Relaxed structures: amorphous SiO2/HfO2 with an oxide layer of 50% Be and 50% Sr

Each slab has the added oxide between SiO2 below and HfO2 above. Learned potentials melted, quenched and relaxed it. DFT then relaxed only its middle, for up to 12 steps.

A slab (Be4Hf24O104Si24Sr4), relaxed in r2SCAN:
160
Lattice="10.5 0 0 0 10.5 0 0 0 28" pbc="T T F"
O 4.016 4.548 5.226
O 1.372 5.433 5.345
O 9.2 5.596 5.298
O 5.059 8.904 5.307
O 6.581 5.103 5.432
O 3.246 7.139 5.406
O 7.426 7.683 5.471
O 7.062 10.428 5.544
O 5.934 2.507 5.59
O 8.515 2.015 5.693
O 2.529 9.743 5.684
Si 2.9 5.617 5.813
O 0.161 3.307 5.866
Si 5.436 4.038 5.897
Si 7.759 6.128 5.88
O 0.315 0.647 5.996
Si 0.003 4.905 6.019
Si 3.629 8.592 5.977
Si 6.535 8.962 5.973
Si 7.073 1.446 6.124
Si 9.963 1.967 6.396
Si 1.467 10.311 6.769
O 2.956 5.472 7.439
O 5.168 4.098 7.513
O 7.894 6.068 7.491
O 0.84 8.974 7.487
O 10.377 5.223 7.618
O 3.792 8.636 7.613
O 6.391 8.9 7.612
O 7.075 1.338 7.742
O 2.117 0.875 7.843
O 9.82 1.981 8.016
O 5.305 6.587 7.972
Si 4.356 5.309 8.237
O 4.625 1.343 8.321
Si 5.158 8.145 8.355
Si 9.157 5.873 8.471
Si 3.174 1.165 9.019
Si 6.1 1.621 8.956
O 9.692 7.3 8.987
Si 0.149 8.664 8.976
O 9.729 10.021 9.019
Si 9.918 1.085 9.32
O 2.773 2.568 9.692
O 6.571 3.025 9.657
O 8.63 4.95 9.711
O 4.078 5.14 9.797
O 6.351 0.373 9.992
O 4.977 8.498 9.967
O 3.23 10.449 10.111
O 8.627 1.448 10.198
O 0.66 1.39 10.285
O 0.929 8.471 10.346
Si 7.449 4.107 10.516
Si 7.681 0.371 10.892
Si 1.647 2.608 10.899
Si 4.132 9.458 11.042
O 6.343 5.137 11.122
O 1.039 4.024 11.184
Si 4.719 4.87 11.267
O 8.445 9.522 11.328
Sr 0.155 6.204 11.476
O 4.525 3.342 11.714
O 8.265 3.518 11.782
O 2.323 1.758 12.145
O 8.137 7.058 12.104
O 3.221 8.583 12.086
O 4.894 10.496 12.135
Sr 0.861 10.163 12.229
O 7.305 1.115 12.311
O 4.026 5.867 12.332
Si 8.333 8.56 12.66
O 9.897 1.477 12.803
Si 8.542 2.233 12.771
Hf 4.134 1.871 12.962
Be 6.293 0.072 13.17
Be 7.662 6.147 13.209
O 9.736 8.46 13.492
O 7.073 9.186 13.534
Hf 3.375 7.207 13.611
O 6.268 6.416 13.92
O 1.457 6.838 13.973
O 8.774 5.544 14.126
O 5.718 1.079 14.236
O 7.977 2.733 14.209
O 5.498 3.691 14.218
O 3.255 1.433 14.685
O 4.427 8.584 14.74
Be 6.426 2.427 14.767
Si 5.606 5.194 14.836
Hf 10.182 7.022 15.082
O 4.086 5.699 15.236
Hf 6.47 8.094 15.457
Hf 4.256 0.038 15.632
Hf 8.36 4.181 15.635
O 8.468 7.99 16.012
O 6.649 5.341 16.121
O 6.251 9.946 16.164
O 6.712 2.771 16.292
O 0.53 8.182 16.424
O 9.92 5.376 16.477
O 9.555 2.936 16.613
O 2.638 9.92 16.631
O 1.753 3.877 16.654
Hf 3.293 4.904 17.026
Be 0.218 4.046 17.098
O 5.857 7.746 17.28
O 10.037 0.489 17.488
O 4.699 0.939 17.504
Hf 9.536 9.133 17.533
O 2.635 6.552 17.619
Hf 2.302 8.446 17.897
Sr 2.155 1.611 18.011
Hf 5.977 2.465 18.056
Hf 5.957 9.689 18.167
O 7.293 0.982 18.408
Hf 9.157 2.07 18.376
O 4.251 3.672 18.356
Sr 7.259 6.222 18.476
O 0.348 3.247 18.685
O 7.63 3.617 18.676
O 7.801 8.811 18.669
O 4.081 9.015 18.749
O 0.56 8.82 18.787
O 2.336 5.112 20.341
O 5.838 5.113 20.341
O 9.337 5.112 20.34
O 2.335 10.364 20.353
O 5.838 10.363 20.351
O 9.335 10.363 20.356
O 2.337 2.583 20.54
O 5.834 2.584 20.541
O 9.335 2.584 20.542
O 2.336 7.838 20.545
O 5.835 7.836 20.544
O 9.336 7.837 20.546
Hf 0.586 3.698 20.822
Hf 4.085 3.697 20.825
Hf 7.584 3.699 20.823
Hf 4.087 8.95 20.835
Hf 0.586 8.951 20.838
Hf 7.586 8.951 20.836
Hf 2.336 1.114 21.935
Hf 5.835 1.112 21.934
Hf 9.334 1.116 21.936
Hf 2.335 6.359 21.927
Hf 5.835 6.359 21.927
Hf 9.335 6.358 21.927
O 0.585 5.063 22.297
O 4.087 5.063 22.298
O 7.588 5.064 22.297
O 0.587 10.318 22.312
O 4.09 10.316 22.309
O 7.584 10.317 22.312
O 0.586 2.26 22.352
O 4.084 2.258 22.355
O 7.583 2.26 22.353
O 0.586 7.504 22.356
O 4.084 7.504 22.357
O 7.583 7.504 22.356

A slab (Be4Hf24O104Si24Sr4), relaxed in r2SCAN:
160
Lattice="10.5 0 0 0 10.5 0 0 0 29" pbc="T T F"
O 4.233 2.712 5.541
O 6.726 3.791 5.471
O 1.91 1.123 5.93
O 9.252 4.657 5.967
O 4.84 5.424 6.135
Si 5.255 3.833 6.156
O 0.233 6.815 6.284
O 0.331 9.541 6.306
Si 3.357 1.663 6.457
Si 7.985 3.82 6.499
O 4.16 0.255 6.685
O 8.288 2.269 6.817
O 8.543 8.26 6.76
Si 10.364 5.351 6.923
Si 10.164 8.204 6.919
Si 1.011 0.326 7.032
O 1.026 4.237 7.065
O 6.202 9.382 7.159
O 4.175 7.852 7.291
Si 4.406 6.244 7.501
Si 4.647 9.438 7.538
O 10.489 1.35 7.737
O 2.946 2.609 7.738
O 5.408 3.419 7.753
Si 7.622 9.087 7.813
O 7.623 4.59 7.889
O 3.037 5.492 7.891
Si 8.918 1.454 8.056
Si 2.288 4.052 8.066
O 8.337 10.475 8.149
O 1.908 10.267 8.256
O 9.9 5.67 8.455
O 10.433 8.205 8.533
Si 6.268 4.406 8.742
O 5.475 5.844 8.709
O 4.267 9.809 9.079
O 7.386 8.302 9.198
O 8.599 2.178 9.453
Si 10.288 6.881 9.461
Si 2.784 10.141 9.586
O 1.867 3.995 9.653
O 6.5 3.653 10.14
O 1.192 6.493 10.161
O 2.826 0.972 10.504
O 2.387 8.905 10.57
Si 7.805 2.812 10.712
O 9.223 7.208 10.663
Si 7.884 8.181 10.718
Si 1.619 5.075 10.83
O 8.266 9.652 11.198
O 8.604 3.969 11.495
O 7.475 1.617 11.714
O 2.962 5.231 11.746
O 6.793 7.472 11.694
O 0.468 4.777 11.904
Si 2.953 1.101 12.11
Si 2.96 8.822 12.083
O 9.866 1.044 12.228
O 4.567 8.757 12.175
Si 8.293 0.258 12.423
O 1.818 2.182 12.612
O 4.39 1.535 12.654
Si 9.56 4.489 12.674
Si 5.664 7.741 12.843
O 2.466 10.187 12.793
O 2.326 7.544 12.869
Si 3.14 6.12 13.105
Si 0.328 1.826 13.221
O 4.747 6.392 13.185
O 6.832 0.122 13.369
Be 5.673 1.124 13.492
O 10.017 3.207 13.645
O 9.03 5.671 13.571
Sr 10.207 7.776 13.634
O 8.995 9.801 13.64
O 6.311 8.129 14.245
Sr 3.574 3.122 14.385
O 2.511 5.409 14.401
O 0.574 1.355 14.759
O 5.628 1.646 14.957
Hf 7.562 9.655 15.13
O 7.784 3.308 15.286
Sr 7.1 5.842 15.351
O 3.078 1.028 15.687
Be 6.348 2.903 15.718
O 5.26 4.086 15.713
O 8.561 8.035 15.669
Hf 9.423 2.472 15.801
O 0.654 7.323 15.779
Be 1.598 1.136 15.956
O 8.863 0.528 16.164
O 0.105 4.106 16.343
Hf 1.442 5.585 16.294
Hf 4.777 0.907 16.727
O 6.38 9.978 16.797
O 0.899 1.46 17.3
O 2.949 4.914 17.33
Hf 9.659 7.582 17.286
O 6.161 2.45 17.381
O 8.453 5.9 17.514
O 5.79 5.912 17.61
Hf 4.748 4.198 17.678
O 8.967 2.591 17.839
O 0.473 6.161 18.036
Hf 9.699 0.401 18.12
O 3.702 2.22 18.109
O 0.09 9.128 18.14
O 4.339 10.054 18.168
Hf 9.725 4.465 18.322
O 7.938 8.104 18.625
Hf 6.418 9.533 18.929
O 7.942 0.51 19.067
Be 4.116 0.911 19.147
Hf 6.994 6.242 19.094
Hf 1.76 2.156 19.201
Hf 7.147 2.508 19.227
Sr 2.529 8.9 19.205
O 8.108 4.366 19.51
O 0.598 3.878 19.583
O 5.584 4.053 19.563
O 5.602 0.935 19.694
O 0.211 0.964 19.713
O 5.591 7.781 19.661
O 2.835 0.695 19.903
O 1.573 2.482 21.318
O 6.823 2.485 21.317
O 1.571 5.973 21.319
O 6.822 5.975 21.319
O 1.569 9.473 21.315
O 6.819 9.478 21.314
O 4.295 2.475 21.518
O 9.544 2.476 21.512
O 4.293 5.973 21.518
O 9.543 5.976 21.515
O 4.29 9.471 21.512
O 9.542 9.477 21.506
Hf 0.156 0.726 21.797
Hf 5.404 0.723 21.799
Hf 0.159 4.226 21.802
Hf 5.41 4.225 21.805
Hf 0.156 7.725 21.798
Hf 5.405 7.723 21.801
Hf 2.821 2.472 22.905
Hf 8.071 2.474 22.901
Hf 2.819 5.97 22.907
Hf 8.071 5.975 22.904
Hf 2.818 9.469 22.902
Hf 8.07 9.475 22.897
O 1.522 0.727 23.271
O 3.963 0.717 23.325
O 6.774 0.729 23.271
O 9.215 0.723 23.322
O 1.526 4.225 23.279
O 3.969 4.221 23.331
O 6.777 4.228 23.281
O 9.218 4.224 23.325
O 1.522 7.722 23.274
O 3.964 7.722 23.329
O 6.774 7.73 23.272
O 9.215 7.729 23.323

A slab (Be4Hf24O104Si24Sr4), relaxed in r2SCAN:
160
Lattice="10.5 0 0 0 10.5 0 0 0 29" pbc="T T F"
O 2.177 1.953 5.247
O 4.917 3.121 5.509
O 10.025 1.533 5.665
O 7.594 2.522 5.761
O 1.139 9.95 5.767
O 7.888 10.375 5.894
Si 1.027 1.058 6.026
Si 3.613 2.255 6.02
O 4.228 0.771 6.194
Si 8.544 1.323 6.31
Si 6.32 3.353 6.346
O 7.317 7.693 6.291
O 6.665 4.953 6.354
O 0.892 7.412 6.506
O 9.104 5.886 6.627
O 3.289 8.769 6.645
O 0.946 4.78 6.848
Si 1.653 8.799 6.814
Si 7.544 6.204 6.934
Si 7.343 9.203 6.894
Si 0.102 6.146 7.156
Si 4.272 9.977 7.164
O 3.107 3.1 7.32
O 5.803 9.532 7.286
O 1.308 1.248 7.631
O 6.145 2.661 7.825
Si 2.081 4.221 7.856
O 8.712 1.345 7.954
O 3.034 5.487 8.211
O 8.376 9.32 8.174
O 1.35 9.315 8.356
O 3.615 0.023 8.549
O 7.179 6.339 8.513
Si 2.012 0.276 8.742
O 10.498 6.438 8.735
Si 8.544 0.18 9.078
O 1.353 3.784 9.308
Si 5.935 3.075 9.407
O 4.795 6.924 9.638
Si 3.415 6.057 9.704
Si 6.25 6.224 9.776
O 5.968 4.652 9.884
O 7.2 0.103 9.995
O 4.54 2.557 9.963
O 9.785 0.205 10.076
Si 0.636 6.947 10.134
O 2.241 7.101 10.095
O 7.263 2.622 10.192
O 1.759 0.305 10.349
O 9.7 3.127 10.691
Si 0.53 4.028 10.697
O 0.145 8.368 10.688
O 3.475 4.919 10.828
Be 3.83 3.445 10.942
O 7.095 6.868 10.976
Si 0.412 9.97 10.967
O 0.24 5.624 11.053
Si 8.275 2.795 11.438
Si 6.969 0.216 11.615
O 5.516 0.462 12.14
O 1.197 3.585 12.125
O 8.131 1.309 12.165
O 7.541 9.282 12.229
Si 7.493 7.652 12.33
O 3.699 2.938 12.441
O 7.958 3.971 12.467
O 0.573 10.2 12.522
Sr 3.238 0.423 12.636
O 8.932 7.349 12.932
Si 2.381 3.459 13.234
Sr 5.715 4.434 13.197
O 6.286 7.152 13.35
Sr 9.683 5.229 13.584
O 2.702 4.939 13.846
Sr 9.391 9.525 14.048
O 1.923 2.406 14.322
O 2.304 7.27 14.974
O 2.708 0.042 15.075
O 6.507 3.578 15.211
Si 2.985 5.829 15.178
Hf 6.319 7.359 15.314
Be 1.933 1.338 15.419
O 4.667 6.038 15.362
O 8.13 6.559 15.385
O 7.216 9.312 15.402
O 9.716 4.36 15.923
O 4.912 8.806 16.015
Hf 2.713 8.873 16.172
Si 6.077 9.885 16.402
O 2.724 5.003 16.534
O 5.409 0.845 16.625
O 1.013 1.607 16.729
Hf 6.448 2.687 16.852
O 1.004 9.415 16.865
O 8.33 1.409 16.953
Hf 8.627 5.65 17.028
Hf 9.891 2.743 17.153
O 6.408 6.629 17.43
Hf 4.472 5.52 17.529
O 4.978 3.679 17.701
O 3.255 7.259 17.654
O 7.832 3.899 17.788
O 10.07 6.843 17.86
O 6.602 9.611 17.954
O 3.189 9.786 18.058
Hf 1.289 0.224 18.412
O 10.07 4.392 18.523
Be 0.445 5.653 18.516
O 9.925 9.847 18.669
Hf 8.231 0.331 18.791
Hf 4.701 0.401 18.838
O 3.043 1.566 19.04
O 6.473 1.62 19.019
O 9.954 1.802 18.972
Be 8.515 4.316 19.145
Hf 6.489 7.599 19.354
O 8.084 5.855 19.533
Hf 3.098 7.878 19.488
Hf 10.105 8.009 19.529
O 4.734 6.136 19.554
O 1.321 6.209 19.623
O 8.134 8.634 19.738
O 1.407 8.911 19.739
O 4.9 8.875 19.725
O 1.295 3.501 20.549
O 8.28 3.475 20.458
O 4.76 3.472 20.582
O 8.271 0.927 20.759
O 1.188 0.959 20.763
O 4.799 0.954 20.791
Hf 2.989 2.467 20.931
Hf 6.471 2.485 20.973
Hf 10.117 2.452 20.962
O 3 6.926 21.366
O 6.502 6.925 21.36
O 10.014 6.922 21.365
Hf 1.271 5.389 21.564
Hf 4.771 5.392 21.563
Hf 8.276 5.39 21.562
O 3.005 9.497 22.042
O 6.51 9.498 22.031
O 10.005 9.493 22.045
O 3.02 4.403 22.061
O 6.521 4.406 22.06
O 10.02 4.399 22.07
Hf 1.25 0.095 22.59
Hf 4.752 0.098 22.58
Hf 8.253 0.097 22.591
O 3.01 1.433 22.745
O 6.509 1.433 22.747
O 10.011 1.429 22.763
Hf 3.007 7.829 23.171
Hf 6.508 7.834 23.166
Hf 10.01 7.825 23.173
O 1.261 6.574 23.309
O 4.761 6.578 23.303
O 8.261 6.58 23.3
O 1.256 9.015 23.891
O 4.763 9.02 23.883
O 8.25 9.018 23.891

A slab (Be4Hf24O104Si24Sr4), relaxed in r2SCAN:
160
Lattice="10.5 0 0 0 10.5 0 0 0 28" pbc="T T F"
O 7.251 0.693 5.086
O 0.292 7.362 5.117
O 4.544 0.043 5.17
O 1.915 9.595 5.242
O 9.718 9.804 5.202
O 3.735 7.748 5.311
O 0.119 4.393 5.534
O 5.562 2.706 5.56
Si 5.759 1.071 5.723
Si 0.486 8.895 5.686
Si 3.477 9.357 5.692
Si 8.717 0.44 5.818
O 9.642 1.796 5.816
O 4.323 5.068 5.816
Si 0.344 5.976 6.013
Si 3.5 6.407 6.273
Si 5.507 4.121 6.432
Si 10.071 3.192 6.529
O 1.92 6.02 6.491
O 6.832 5.11 6.563
O 9.479 6.137 6.943
O 5.866 0.78 7.319
O 8.721 3.647 7.293
O 0.529 8.757 7.32
O 3.595 9.379 7.32
O 8.28 10.356 7.289
Si 8.234 5.179 7.43
O 0.654 3.058 7.745
O 4.152 6.838 7.7
O 6.113 8.684 7.706
O 5.189 3.599 7.94
Si 6.819 10.139 7.972
Si 4.563 8.34 8.124
O 0.574 0.648 8.316
Si 0.458 9.596 8.692
O 3.521 1.481 8.814
O 8.112 5.586 8.936
Si 0.281 2.107 9.002
Si 4.472 2.799 9.172
O 9.793 8.896 9.532
O 6.827 10.433 9.589
O 9.37 2.48 9.681
O 4.521 8.284 9.74
O 3.481 3.906 9.829
O 1.836 9.861 9.762
Si 2.559 0.883 9.979
O 1.349 2.004 10.198
O 5.531 2.144 10.226
O 6.249 6.244 10.422
Si 7.763 5.748 10.474
Si 5.004 7.17 10.845
Si 6.393 0.897 10.862
Si 9.591 8.247 11.022
O 8.637 6.963 11.081
Si 8.764 2.834 11.174
O 8.033 4.318 11.199
Si 3.161 4.675 11.234
O 3.903 6.089 11.177
O 3.135 0.988 11.484
O 7.673 1.671 11.494
O 1.639 5.256 11.462
O 0.583 7.761 11.456
O 9.165 9.504 11.909
O 5.776 0.024 12.116
O 5.391 7.965 12.155
O 9.907 2.747 12.269
Sr 1.098 10.396 12.312
O 3.571 3.649 12.397
Si 1.213 6.546 12.368
Be 2.919 2.257 12.456
O 2.428 7.293 13.142
Si 5.346 9.255 13.118
Be 8.923 9.946 13.334
O 0.136 6.074 13.434
O 1.907 2.095 13.618
O 3.836 9.362 13.783
O 9.738 0.641 13.929
Hf 0.014 2.459 14.184
Si 2.606 8.396 14.34
O 6.316 8.862 14.326
O 1.315 9.381 14.432
Be 7.627 8.045 14.479
O 8.832 8.984 14.479
O 7.854 6.541 14.66
O 9.317 3.92 14.806
Sr 6.896 4.269 15.052
Hf 9.714 5.855 15.148
O 5.83 2.082 15.174
Sr 3.524 2.857 15.649
O 2.768 7.61 15.74
Hf 10.208 9.969 15.674
O 0.45 1.626 16.038
O 10.353 7.725 16.141
O 0.976 5.409 16.373
Be 1.465 6.988 16.498
O 4.767 4.828 16.746
O 8.479 0.18 16.783
Hf 6.552 1.283 16.75
Sr 5.064 7.598 16.875
O 5.319 10.121 16.919
O 8.623 5.5 17.024
O 1.013 10.041 17.288
O 7.509 2.935 17.4
O 2.331 3.157 17.811
O 4.905 2.089 17.944
Hf 9.491 7.191 17.929
O 7.763 8.177 17.941
Hf 0.91 1.659 18.028
O 1.361 7.112 18.085
O 10.309 3.331 18.426
Hf 1.323 4.863 18.38
Hf 4.747 4.14 18.55
O 3.628 8.724 18.527
Hf 8.38 4.228 18.571
Hf 4.587 0.009 18.676
Hf 8.422 9.924 18.706
Hf 1.644 8.994 18.838
O 6.625 0.365 19.144
O 2.653 0.592 19.108
O 6.505 5.099 19.073
O 3.164 5.356 19.134
O 10.036 8.667 19.118
O 9.999 0.727 19.2
O 9.962 5.689 19.213
O 1.283 4.44 20.814
O 4.782 4.438 20.812
O 8.28 4.441 20.815
O 1.284 9.691 20.811
O 4.781 9.687 20.813
O 8.28 9.69 20.81
O 1.283 1.717 21.007
O 4.781 1.714 21.008
O 8.281 1.716 21.006
O 1.281 6.965 21.006
O 4.781 6.963 21.007
O 8.281 6.965 21.007
Hf 3.031 0.6 21.298
Hf 6.531 0.6 21.298
Hf 10.031 0.603 21.294
Hf 3.03 5.849 21.296
Hf 6.53 5.849 21.298
Hf 10.03 5.851 21.298
Hf 1.283 3.185 22.398
Hf 4.782 3.184 22.396
Hf 8.282 3.185 22.398
Hf 1.282 8.436 22.394
Hf 4.782 8.433 22.396
Hf 8.282 8.436 22.394
O 3.031 2.035 22.825
O 6.532 2.035 22.824
O 10.031 2.037 22.822
O 3.032 4.476 22.769
O 6.529 4.476 22.77
O 10.031 4.479 22.771
O 3.03 7.285 22.821
O 6.532 7.285 22.823
O 10.031 7.288 22.822
O 3.031 9.726 22.77
O 6.532 9.726 22.769
O 10.03 9.729 22.764

A slab (Be4Hf24O104Si24Sr4), relaxed in r2SCAN:
160
Lattice="10.5 0 0 0 10.5 0 0 0 28" pbc="T T F"
O 6.674 5.241 5.084
O 9.338 4.465 5.225
O 5.724 2.921 5.328
O 8.583 6.984 5.314
O 5.652 0.36 5.458
O 3.814 4.537 5.539
O 0.932 2.723 5.601
O 0.122 8.522 5.556
O 7.84 9.416 5.552
Si 8.158 5.497 5.714
O 5.369 8.294 5.704
O 1.144 0.239 5.799
Si 5.435 4.437 5.783
O 3.397 1.702 5.891
O 3.029 6.829 5.92
Si 9.041 8.372 5.97
Si 5.002 1.686 6.074
Si 6.322 9.556 6.118
Si 0.051 3.935 6.178
Si 1.845 1.586 6.301
O 1.177 5.092 6.401
O 2.973 9.179 6.445
Si 1.333 9.261 6.402
Si 2.759 5.348 6.502
Si 4.019 7.942 6.536
O 5.596 4.886 7.345
O 8.157 5.403 7.341
O 5.412 1.902 7.619
O 9.838 3.473 7.573
O 8.956 8.503 7.592
O 6.14 9.698 7.736
O 1.737 1.59 7.921
O 4.577 7.365 7.972
O 0.969 8.95 7.959
O 3.217 5.222 8.084
Si 8.679 4.283 8.392
Si 4.744 5.787 8.398
Si 9.995 9.21 8.604
O 9.903 0.354 8.654
O 7.448 3.324 8.85
Si 6.202 2.312 8.939
Si 0.736 1.227 9.138
Si 6.161 9.88 9.37
O 6.875 0.909 9.547
O 9.494 4.858 9.614
O 5.078 3.079 9.811
O 5.07 5.859 9.941
O 6.908 8.542 9.961
O 0.394 2.528 10.096
O 9.836 8.573 10.061
O 4.833 10.177 10.31
O 1.661 0.574 10.36
O 7.937 6.124 10.958
Si 1.493 1.987 11.243
Si 9.258 5.119 11.198
Si 7.206 7.52 11.213
O 2.889 2.806 11.307
Si 4.475 3.11 11.32
Si 4.507 6.074 11.468
O 2.983 6.535 11.702
Si 9.843 8.794 11.679
O 0.192 5.623 11.796
Be 1.357 6.683 11.793
Si 5.143 0.229 11.867
Sr 8.076 1.572 11.857
O 5.354 1.897 11.967
O 5.751 7.13 12.008
O 8.765 3.876 12.089
O 4.724 4.542 12.054
O 9.845 10.357 12.053
O 8.358 8.201 12.212
O 0.638 8.041 12.297
O 6.548 10.123 12.281
O 0.825 1.896 12.696
O 3.931 0.034 12.929
Be 0.299 0.498 13.134
Sr 10.046 3.876 14.158
Sr 6.601 8.42 14.21
O 0.272 10.482 14.525
Si 4.168 0.348 14.552
O 5.779 0.23 14.814
Sr 0.474 8.066 14.796
O 8.485 1.733 15.073
O 3.54 1.766 15.068
O 9.268 5.964 15.091
O 3.393 9.551 15.201
O 8.314 9.728 15.236
Be 9.5 0.397 15.257
Be 7.244 0.554 15.347
O 9.941 3.862 16.805
O 7.426 4.082 16.826
O 2.148 4.165 16.784
O 2.082 7.384 16.783
O 7.343 7.562 16.772
O 9.805 0.509 16.939
O 4.666 4.155 16.897
Hf 8.633 5.826 16.916
O 4.643 7.416 16.89
O 7.185 0.615 16.962
Hf 3.471 2.476 16.955
O 9.886 7.762 16.975
Hf 3.436 9.077 17.128
O 4.259 0.512 17.227
Hf 8.48 2.362 17.166
Hf 3.316 5.767 17.342
Hf 8.453 9.267 17.274
O 1.802 2.07 18.106
O 1.763 9.446 18.225
Hf 0.718 4.009 18.327
Hf 6.044 4.096 18.428
Hf 0.712 7.525 18.429
Hf 6.012 7.494 18.443
Hf 0.548 0.545 18.504
Hf 5.828 0.586 18.488
O 7.122 5.823 18.642
O 7.082 2.335 18.692
O 9.886 5.776 18.692
O 7.027 9.292 18.696
O 4.552 2.398 18.846
O 1.877 5.772 18.753
O 9.826 2.317 18.892
O 4.576 5.798 18.931
O 4.539 9.166 18.906
O 9.797 9.311 18.962
O 0.466 0.547 20.564
O 5.715 0.538 20.56
O 5.709 4.042 20.555
O 0.46 4.056 20.561
O 5.716 7.537 20.563
O 0.468 7.561 20.572
O 3.179 4.045 20.748
O 3.185 0.545 20.756
O 8.435 0.546 20.76
O 8.432 4.051 20.754
O 3.186 7.548 20.759
O 8.438 7.55 20.767
Hf 4.296 2.296 21.037
Hf 9.545 2.3 21.041
Hf 4.3 5.794 21.038
Hf 4.301 9.295 21.043
Hf 9.55 5.8 21.051
Hf 9.554 9.3 21.055
Hf 1.712 0.549 22.149
Hf 6.961 0.543 22.148
Hf 1.712 4.048 22.144
Hf 6.957 4.044 22.143
Hf 1.717 7.55 22.154
Hf 6.963 7.543 22.151
O 0.411 2.307 22.515
O 5.66 2.295 22.513
O 0.419 5.804 22.524
O 5.664 5.787 22.516
O 0.417 9.308 22.535
O 5.666 9.291 22.521
O 2.855 2.299 22.566
O 8.102 2.296 22.566
O 2.862 5.794 22.566
O 8.107 5.793 22.575
O 2.861 9.3 22.572
O 8.107 9.296 22.577

A slab (Be4Hf24O104Si24Sr4), relaxed in r2SCAN:
160
Lattice="10.5 0 0 0 10.5 0 0 0 28" pbc="T T F"
O 9.456 5.36 5.103
O 6.75 5.894 5.124
O 4.896 7.964 5.099
O 4.37 0.25 5.399
O 0.571 7.324 5.399
O 1.628 4.806 5.485
O 2.514 9.02 5.5
O 4.18 5.397 5.557
Si 5.356 6.507 5.718
O 3.513 2.834 5.844
Si 0.357 5.767 5.838
Si 4.083 9.208 5.823
O 6.089 2.103 5.866
Si 8.049 5.33 5.93
O 0.042 10.028 5.853
Si 1.043 8.726 6.06
Si 4.574 1.642 6.217
Si 3.06 4.377 6.158
O 7.927 3.803 6.438
O 8.487 1.21 6.635
Si 7.349 2.369 6.846
Si 9.803 0.37 7.057
O 8.207 6.273 7.25
O 5.62 6.753 7.3
O 4.476 9.098 7.404
O 0.142 5.611 7.459
O 1.114 8.47 7.652
O 4.504 1.344 7.822
O 0.369 1.413 7.762
O 2.906 4.525 7.781
Si 4.758 7.742 8.238
O 9.441 9.755 8.186
O 6.78 2.412 8.383
Si 9.351 6.058 8.364
O 3.315 7.041 8.404
Si 0.017 8.71 8.81
Si 5.629 1.429 8.972
Si 3.073 5.556 9.006
O 9.614 7.423 9.169
O 6.338 10.466 9.319
Si 0.142 1.713 9.453
O 8.958 5.034 9.5
O 5.363 8.077 9.657
O 0.336 3.286 9.854
O 1.743 5.841 9.908
O 9.122 1.4 10.032
O 4.206 4.994 10.032
O 0.935 8.924 10.1
O 4.917 2.085 10.273
O 1.138 0.899 10.457
Si 5.825 9.396 10.454
Si 9.772 4.248 10.633
Si 0.905 10.002 11.307
O 4.773 10.292 11.273
Si 8.414 1.922 11.433
O 8.538 3.552 11.395
Si 1.582 5.878 11.496
O 6.933 1.338 11.628
Si 5.28 1.315 11.669
Si 4.415 4.949 11.664
O 0.094 5.207 11.711
O 6.586 8.6 11.698
O 5.357 6.233 11.98
O 9.962 9.824 11.976
O 2.825 5.087 12.21
O 5.05 3.735 12.432
O 1.559 7.227 12.401
O 2.068 9.712 12.414
Si 5.612 7.633 12.721
O 9.234 1.676 12.791
O 4.137 8.284 12.889
Sr 8.779 7.899 12.977
Be 9.569 0.201 13.233
O 4.785 1.434 13.181
Si 2.538 8.36 13.208
Be 4.992 2.892 13.734
Be 8.983 2.743 14.05
O 6.468 7.655 14.056
O 8.352 10.013 14.062
O 0.289 0.266 14.315
O 10.325 3.409 14.418
Sr 1.419 5.251 14.559
Sr 5.862 10.236 14.668
O 7.704 2.611 14.805
O 2.4 8.008 14.762
O 9.795 7.973 15.114
Hf 0.928 1.925 15.206
O 5.116 3.065 15.221
O 2.457 3.274 15.231
Hf 9.419 10.033 15.723
O 10.053 1.45 16.52
Hf 6.772 2.343 16.499
O 4.636 9.008 16.474
O 7.65 0.372 16.558
O 2.199 1.114 16.641
Sr 6.608 7.403 16.635
O 5.067 1.033 16.721
Hf 3.717 2.605 16.681
O 8.652 5.937 16.762
O 1.387 6.247 16.783
O 4.411 6.357 16.808
Hf 3.047 7.887 16.84
Hf 10.136 7.339 16.962
O 0.927 9.055 17.102
O 8.878 8.837 17.446
O 5.467 3.558 17.62
O 8.202 3.024 17.77
Be 9.719 2.319 17.866
O 2.984 3.942 18.047
O 10.455 3.726 18.228
Hf 1.527 0.109 18.314
Hf 4.804 10.253 18.326
Hf 8.522 4.893 18.424
Hf 4.723 5.198 18.412
Hf 1.415 5.062 18.495
O 3.037 9.158 18.456
O 6.411 9.012 18.569
Hf 7.929 10.251 18.55
O 6.66 5.908 18.762
O 10.056 1.001 18.895
O 6.498 1.097 18.93
O 3.218 1.158 18.927
O 10.117 6.317 18.894
O 3.017 6.391 18.962
O 8.34 5.147 20.563
O 1.339 5.15 20.56
O 4.846 5.151 20.562
O 1.339 10.4 20.56
O 4.849 10.4 20.561
O 8.34 10.398 20.564
O 1.338 2.423 20.753
O 4.841 2.425 20.754
O 8.338 2.423 20.76
O 1.341 7.674 20.752
O 4.843 7.675 20.756
O 8.341 7.673 20.758
Hf 3.091 1.311 21.044
Hf 6.59 1.307 21.049
Hf 10.088 1.308 21.046
Hf 3.091 6.561 21.044
Hf 6.592 6.558 21.047
Hf 10.09 6.559 21.045
Hf 1.34 3.894 22.142
Hf 4.841 3.894 22.144
Hf 8.34 3.894 22.147
Hf 1.342 9.144 22.142
Hf 4.844 9.144 22.144
Hf 8.343 9.143 22.147
O 3.09 5.187 22.513
O 6.59 5.184 22.521
O 10.089 5.186 22.518
O 3.092 10.437 22.512
O 6.591 10.434 22.522
O 10.091 10.436 22.519
O 3.089 2.747 22.568
O 6.588 2.744 22.574
O 10.091 2.746 22.571
O 3.092 7.997 22.569
O 6.592 7.993 22.573
O 10.094 7.996 22.57
